Relaxed surfaces of Sr2GaSbO6 (R-3)

Miller indices refer to the conventional cell with roughly a = 5.6 Å, c = 13.6 Å. A slab's termination, or an adsorbate's site, needn't be the most stable one. Unless it was free, the lattice is the bulk crystal's, which may come from another functional.

A (01-12) slab (3 Ga, 18 O, 3 Sb and 6 Sr atoms), relaxed in r2SCAN with the first 10 atoms held:
30
Lattice="5.5537 0 0 0 5.5814 0 0 0 25.4015" pbc="T T F"
Sr 2.816 0 11.641
Sr 0.044 2.791 11.638
O 2.821 3.011 11.642
O 0.039 5.361 11.637
O 4.109 1.288 13.451
O 1.334 1.508 13.454
Ga 0.056 0 13.608
Sb 2.832 2.791 13.608
O 4.331 4.073 13.762
O 1.555 4.293 13.765
O 0.035 0.15 7.683
O 2.851 2.626 7.672
Sr 2.76 0.088 7.853
Sr 5.481 2.763 7.85
O 1.269 4.049 9.536
O 4.056 4.333 9.545
Ga 2.791 2.801 9.587
Sb 0.024 5.575 9.665
O 1.545 1.254 9.796
O 4.33 1.518 9.803
O 0.062 0.188 15.571
O 2.837 2.594 15.577
Sr 0.068 2.799 15.639
Sr 2.85 5.571 15.637
O 1.389 4.107 17.424
O 4.17 4.266 17.432
Sb 0.079 0.023 17.506
Ga 2.85 2.759 17.479
O 1.587 1.269 17.646
O 4.36 1.513 17.646

A (01-18) slab (7 Ga, 42 O, 7 Sb and 14 Sr atoms), relaxed in r2SCAN with the first 26 atoms held:
70
Lattice="5.5814 0 0 0 13.6604 0 0 0 26.4791" pbc="T T F"
Sr 0 1.077 11.636
O 2.571 1.082 11.638
Ga 0 4.493 11.639
Sr 0 7.909 11.642
O 3.011 7.905 11.64
Sb 0 11.323 11.639
O 1.288 5.809 12.375
O 4.299 12.636 12.377
O 4.073 5.45 12.502
O 1.502 12.277 12.503
O 0.22 3.344 13.241
Sr 2.791 3.348 13.242
Sb 2.791 6.762 13.24
Sr 2.791 10.176 13.237
O 5.361 10.181 13.239
Ga 2.791 13.593 13.24
O 4.079 1.248 13.976
O 1.508 8.075 13.978
O 1.282 0.889 14.102
O 4.293 7.716 14.104
Sb 0 2.201 14.84
Sr 0 5.616 14.837
O 2.571 5.62 14.839
Ga 0 9.032 14.84
Sr 0 12.448 14.843
O 3.011 12.443 14.841
O 0.202 5.667 7.135
O 5.471 12.691 7.213
Sr 0.063 10.58 8.142
Sr 5.522 3.473 8.413
Sb 0.157 6.899 8.498
O 2.514 10.442 8.534
Ga 5.554 0.076 8.578
O 2.99 3.535 8.559
O 4.558 8.298 8.886
O 1.184 1.358 9.16
O 1.791 7.575 9.18
O 4.042 0.897 9.313
Ga 2.738 9.246 9.885
Sb 2.772 2.249 9.981
O 5.363 5.677 9.961
O 0.227 12.44 10.023
Sr 2.8 12.419 10.015
Sr 2.836 5.532 10.187
O 1.46 3.543 10.796
O 4.079 10.356 10.814
O 4.285 3.209 10.914
O 1.259 9.951 10.974
O 4.323 3.573 15.505
O 1.297 10.315 15.565
O 1.502 3.168 15.665
O 4.121 9.982 15.683
Sr 2.746 7.993 16.292
Sr 2.782 1.106 16.464
O 5.354 1.085 16.456
O 0.218 7.848 16.518
Sb 2.81 11.275 16.498
Ga 2.844 4.278 16.594
O 1.539 12.628 17.167
O 3.79 5.95 17.3
O 4.398 12.167 17.319
O 1.024 5.227 17.593
O 3.067 3.083 17.945
O 2.591 9.989 17.92
Ga 0.028 13.449 17.901
Sb 5.424 6.626 17.981
Sr 0.059 10.052 18.066
Sr 5.519 2.944 18.337
O 0.111 0.834 19.266
O 5.379 7.858 19.344
